Relaxed structures: Fm-3m TiC(100) on Pmmn RuB2(100)

10 cells of TiC(100) on 5 of RuB2(100), with [011] along [01-1]; the film is strained by +3.3% and −2.9% in the plane and +0.2% along its normal. The learned potential PET-MAD placed the film on the substrate, for up to three pairs of terminations. DFT then relaxed up to 6 Å on each side of the interface, with the rest of the substrate held and the rest of the film rigid, and the same atoms of each slab alone.

The interface (80 B, 60 C, 40 Ru and 60 Ti atoms), relaxed in r2SCAN+rVV10:
240
Lattice="4.0377 4.6449 0 -12.1131 9.2898 0 0 0 35.84" pbc="T T F"
B -2.551 3.806 6.634
B 1.487 3.806 6.634
B -6.591 5.495 6.631
B -2.553 5.495 6.631
B 1.485 5.495 6.631
B -10.626 8.451 6.634
B -6.588 8.451 6.634
B -2.551 8.451 6.634
B -10.629 10.14 6.631
B -6.591 10.14 6.631
Ru -4.619 4.648 6.697
Ru -0.581 4.648 6.697
Ru 3.456 4.648 6.697
Ru -8.657 9.293 6.697
Ru -4.619 9.293 6.697
B -1.419 1.426 7.925
Ru 0.655 2.326 7.886
B -1.418 3.224 7.922
B 2.62 3.223 7.922
B -5.457 6.071 7.925
B -1.419 6.071 7.925
Ru -7.42 6.971 7.886
Ru -3.382 6.971 7.886
Ru 0.655 6.971 7.886
B -9.493 7.868 7.922
B -5.455 7.868 7.922
B -1.418 7.868 7.922
B -9.495 10.716 7.925
B -5.457 10.716 7.925
Ru -7.42 11.616 7.886
B -2.543 3.738 9.378
B 1.494 3.738 9.378
Ru -4.627 4.648 9.442
Ru -0.589 4.648 9.442
Ru 3.449 4.648 9.442
B -6.582 5.554 9.377
B -2.544 5.554 9.377
B 1.493 5.554 9.377
B -10.619 8.383 9.378
B -6.581 8.383 9.378
B -2.543 8.383 9.378
Ru -8.664 9.293 9.442
Ru -4.627 9.293 9.442
B -10.62 10.199 9.377
B -6.582 10.199 9.377
B -1.459 1.41 10.818
Ru 0.618 2.324 10.806
B -1.458 3.237 10.816
B 2.58 3.237 10.816
B -5.497 6.054 10.818
B -1.459 6.054 10.818
Ru -7.457 6.969 10.806
Ru -3.42 6.969 10.806
Ru 0.618 6.969 10.806
B -9.533 7.882 10.816
B -5.495 7.882 10.816
B -1.458 7.882 10.816
B -9.535 10.699 10.818
B -5.497 10.699 10.818
Ru -7.457 11.614 10.806
B 1.462 3.745 12.244
B -6.612 5.549 12.245
B -2.572 5.554 12.249
B -10.644 8.395 12.234
B -6.604 8.383 12.247
Ru -8.68 9.302 12.247
B -2.572 3.724 12.261
Ru -4.654 4.635 12.284
Ru -0.619 4.645 12.253
Ru 3.427 4.653 12.259
B 1.468 5.562 12.259
B -2.571 8.361 12.268
Ru -4.648 9.291 12.287
B -10.644 10.214 12.255
B -6.605 10.212 12.265
Ru -7.469 6.97 13.626
B -1.479 1.421 13.712
Ru 0.601 2.34 13.654
B -1.484 3.237 13.709
B 2.571 3.252 13.672
B -5.516 6.046 13.686
B -1.477 6.042 13.705
Ru -3.436 6.94 13.664
Ru 0.6 6.954 13.674
B -9.528 7.891 13.659
B -5.508 7.875 13.705
B -1.489 7.857 13.729
B -9.552 10.729 13.684
B -5.515 10.704 13.722
Ru -7.458 11.645 13.652
B -10.657 8.483 15.034
B 1.459 3.762 15.096
Ru -0.592 4.64 15.108
Ru 3.445 4.679 15.122
B -6.686 5.491 15.063
B -2.59 5.542 15.133
B -6.622 8.409 15.092
Ru -8.666 9.353 15.077
B -2.601 3.657 15.176
Ru -4.688 4.597 15.176
B 1.485 5.594 15.238
B -2.595 8.293 15.223
Ru -4.672 9.269 15.187
B -6.592 10.227 15.205
B -10.633 10.27 15.217
B 2.636 3.047 16.239
B -5.565 6.166 16.22
B -9.474 7.812 16.156
Ru -7.528 6.983 16.391
Ru 0.615 2.438 16.52
Ru -3.626 6.854 16.468
Ru 0.469 6.923 16.549
Ru -7.398 11.792 16.451
B -1.567 3.569 16.69
B -1.598 5.617 16.695
B -5.652 7.961 16.712
B 2.51 5.697 16.848
B -1.706 8.182 16.848
B -9.462 10.585 16.849
B -5.451 10.749 16.772
C -1.746 4.58 18.014
C -6.532 8.216 18.055
C -4.688 10.612 18.211
C 2.615 5.074 18.345
C -2.085 8.737 18.33
C -9.146 10.119 18.343
Ti -3.958 4.346 18.463
Ti 0.484 4.817 18.489
C -4.08 6.444 18.535
Ti -9.03 8.034 18.529
Ti -4.296 8.547 18.526
Ti -11.343 9.889 18.518
C -7.129 12.416 18.502
Ti -1.571 2.499 18.641
C 0.61 2.712 18.556
Ti -6.233 6.174 18.577
Ti -1.905 6.657 18.628
C 0.294 6.905 18.578
Ti -6.907 10.301 18.581
Ti -9.316 12.241 18.571
Ti 0.633 2.711 20.639
C -3.962 4.348 20.616
C 0.438 4.802 20.614
C -6.411 6.195 20.591
Ti -4.134 6.429 20.648
Ti 0.262 6.9 20.641
C -8.852 8.035 20.565
C -4.383 8.533 20.598
C -11.3 9.891 20.616
Ti -9.089 10.122 20.645
C -6.845 10.337 20.61
Ti -4.613 10.599 20.644
C -9.268 12.225 20.632
Ti -7.082 12.441 20.649
C -1.571 2.494 20.673
Ti 2.654 5.033 20.675
C -1.954 6.653 20.664
Ti -6.608 8.263 20.686
Ti -2.141 8.757 20.664
Ti -1.757 4.575 20.752
Ti -1.575 2.468 22.817
C 0.649 2.703 22.805
Ti -4.004 4.333 22.795
C -1.768 4.569 22.782
Ti 0.457 4.801 22.799
C 2.656 5.028 22.779
Ti -6.42 6.188 22.804
C -4.193 6.433 22.791
Ti -1.966 6.668 22.817
C 0.249 6.892 22.814
Ti -8.852 8.045 22.798
C -6.624 8.275 22.758
Ti -4.397 8.512 22.791
C -2.168 8.753 22.771
Ti -11.267 9.906 22.789
C -9.058 10.128 22.767
Ti -6.827 10.371 22.798
C -4.606 10.606 22.759
Ti -9.26 12.22 22.799
C -7.032 12.449 22.778
Ti 0.644 2.707 24.946
Ti -1.778 4.565 24.946
Ti 2.663 5.029 24.946
Ti -4.201 6.423 24.946
Ti 0.241 6.887 24.946
Ti -6.624 8.281 24.946
Ti -2.182 8.745 24.946
Ti -9.046 10.139 24.946
Ti -4.605 10.603 24.946
Ti -7.027 12.461 24.946
C -1.574 2.474 24.955
C -3.996 4.332 24.955
C 0.445 4.796 24.955
C -6.419 6.189 24.955
C -1.978 6.654 24.955
C -8.842 8.047 24.955
C -4.4 8.512 24.955
C -11.264 9.905 24.955
C -6.823 10.37 24.955
C -9.245 12.228 24.955
Ti -1.574 2.474 27.091
C 0.644 2.706 27.109
Ti -3.997 4.332 27.091
C -1.779 4.564 27.109
Ti 0.445 4.797 27.091
C 2.663 5.029 27.109
Ti -6.42 6.19 27.091
C -4.201 6.422 27.109
Ti -1.978 6.655 27.091
C 0.24 6.887 27.109
Ti -8.842 8.048 27.091
C -6.624 8.28 27.109
Ti -4.401 8.513 27.091
C -2.182 8.745 27.109
Ti -11.265 9.906 27.091
C -9.047 10.138 27.109
Ti -6.823 10.371 27.091
C -4.605 10.602 27.109
Ti -9.246 12.229 27.091
C -7.028 12.461 27.109
Ti 0.646 2.706 29.183
Ti -1.777 4.564 29.183
Ti 2.665 5.029 29.183
Ti -4.199 6.422 29.183
Ti 0.242 6.886 29.183
Ti -6.622 8.28 29.183
Ti -2.18 8.745 29.183
Ti -9.045 10.138 29.183
Ti -4.603 10.602 29.183
Ti -7.026 12.46 29.183
C -1.575 2.475 29.282
C -3.997 4.333 29.282
C 0.444 4.797 29.282
C -6.42 6.191 29.282
C -1.978 6.655 29.282
C -8.842 8.049 29.282
C -4.401 8.513 29.282
C -11.265 9.907 29.282
C -6.824 10.371 29.282
C -9.246 12.229 29.282

The strained slab of Fm-3m TiC(100) alone (60 C and 60 Ti atoms), relaxed in r2SCAN+rVV10:
120
Lattice="4.0377 4.6449 0 -12.1131 9.2898 0 0 0 24" pbc="T T F"
C 0.626 2.71 6.572
C -1.797 4.568 6.572
C 2.645 5.032 6.572
C -4.22 6.426 6.572
C 0.222 6.89 6.572
C -6.642 8.284 6.572
C -2.201 8.748 6.572
C -9.065 10.142 6.572
C -4.623 10.606 6.572
C -7.046 12.464 6.572
Ti -1.593 2.478 6.676
Ti -4.016 4.336 6.676
Ti 0.425 4.8 6.676
Ti -6.439 6.194 6.676
Ti -1.997 6.658 6.676
Ti -8.862 8.052 6.676
Ti -4.42 8.516 6.676
Ti -11.284 9.91 6.676
Ti -6.843 10.374 6.676
Ti -9.265 12.232 6.676
C -1.594 2.478 8.75
Ti 0.626 2.71 8.783
C -4.017 4.336 8.75
Ti -1.796 4.568 8.782
C 0.425 4.8 8.75
Ti 2.645 5.032 8.783
C -6.439 6.194 8.75
Ti -4.219 6.426 8.783
C -1.998 6.658 8.75
Ti 0.223 6.89 8.783
C -8.862 8.052 8.75
Ti -6.642 8.284 8.783
C -4.42 8.516 8.75
Ti -2.2 8.748 8.783
C -11.284 9.909 8.75
Ti -9.064 10.142 8.783
C -6.843 10.374 8.75
Ti -4.623 10.606 8.783
C -9.266 12.232 8.75
Ti -7.045 12.464 8.783
Ti -1.594 2.477 10.927
C 0.626 2.71 10.91
Ti -4.016 4.335 10.927
C -1.796 4.567 10.91
Ti 0.425 4.8 10.927
C 2.645 5.032 10.91
Ti -6.439 6.193 10.927
C -4.219 6.426 10.91
Ti -1.998 6.658 10.927
C 0.223 6.89 10.91
Ti -8.862 8.051 10.927
C -6.642 8.284 10.91
Ti -4.42 8.516 10.927
C -2.2 8.748 10.91
Ti -11.284 9.909 10.927
C -9.064 10.141 10.91
Ti -6.843 10.374 10.927
C -4.623 10.606 10.91
Ti -9.266 12.232 10.927
C -7.045 12.464 10.91
C -1.593 2.477 13.088
Ti 0.626 2.71 13.079
C -4.015 4.335 13.088
Ti -1.797 4.568 13.079
C 0.426 4.799 13.088
Ti 2.644 5.032 13.079
C -6.438 6.193 13.088
Ti -4.22 6.426 13.079
C -1.996 6.657 13.088
Ti 0.222 6.89 13.079
C -8.861 8.051 13.088
Ti -6.642 8.284 13.079
C -4.419 8.515 13.088
Ti -2.201 8.748 13.079
C -11.283 9.909 13.088
Ti -9.065 10.142 13.079
C -6.842 10.373 13.088
Ti -4.623 10.606 13.079
C -9.264 12.231 13.088
Ti -7.046 12.464 13.079
Ti -1.593 2.478 15.224
C 0.625 2.709 15.241
Ti -4.016 4.336 15.224
C -1.798 4.567 15.241
Ti 0.426 4.8 15.224
C 2.644 5.032 15.241
Ti -6.438 6.194 15.224
C -4.22 6.425 15.241
Ti -1.997 6.658 15.224
C 0.221 6.89 15.241
Ti -8.861 8.052 15.224
C -6.643 8.283 15.241
Ti -4.42 8.516 15.224
C -2.201 8.748 15.241
Ti -11.284 9.91 15.224
C -9.066 10.141 15.241
Ti -6.842 10.374 15.224
C -4.624 10.606 15.241
Ti -9.265 12.232 15.224
C -7.047 12.464 15.241
Ti 0.627 2.709 17.315
Ti -1.796 4.567 17.315
Ti 2.646 5.032 17.315
Ti -4.218 6.425 17.315
Ti 0.223 6.89 17.315
Ti -6.641 8.283 17.315
Ti -2.199 8.748 17.315
Ti -9.063 10.141 17.315
Ti -4.622 10.606 17.315
Ti -7.045 12.464 17.315
C -1.593 2.478 17.414
C -4.016 4.336 17.414
C 0.425 4.8 17.414
C -6.439 6.194 17.414
C -1.997 6.658 17.414
C -8.861 8.052 17.414
C -4.42 8.516 17.414
C -11.284 9.91 17.414
C -6.843 10.374 17.414
C -9.265 12.232 17.414
